Relaxed structures: Ca2Au10AlGa

In Ca2Au10AlGa, every Ca atom was replaced by Mg, Sr or Eu. Each began in the structure of Ca2Au10AlGa, and the atoms and the lattice relaxed within its symmetry.

Ca2Au10AlGa (P-4m2), relaxed in PBEsol (VASP):
{"group": "P-4m2", "cell": {"a": 7.037, "c": 5.244}, "sites": [["Al", "1d", 0, 0, 0.5], ["Au", "1a", 0, 0, 0], ["Au", "1c", 0.5, 0.5, 0.5], ["Au", "8l", 0.1967, 0.3013, 0.7482], ["Ca", "2g", 0, 0.5, 0.2489], ["Ga", "1b", 0.5, 0.5, 0]]}

Eu2Au10AlGa (P-4m2), held on the lattice of Ca2Au10AlGa, spin-polarized, relaxed in PBEsol (VASP):
{"group": "P-4m2", "cell": {"a": 7.037, "c": 5.244}, "sites": [["Al", "1d", 0, 0, 0.5], ["Au", "1a", 0, 0, 0], ["Au", "1c", 0.5, 0.5, 0.5], ["Au", "8l", 0.1956, 0.3024, 0.7482], ["Eu", "2g", 0, 0.5, 0.2493], ["Ga", "1b", 0.5, 0.5, 0]]}
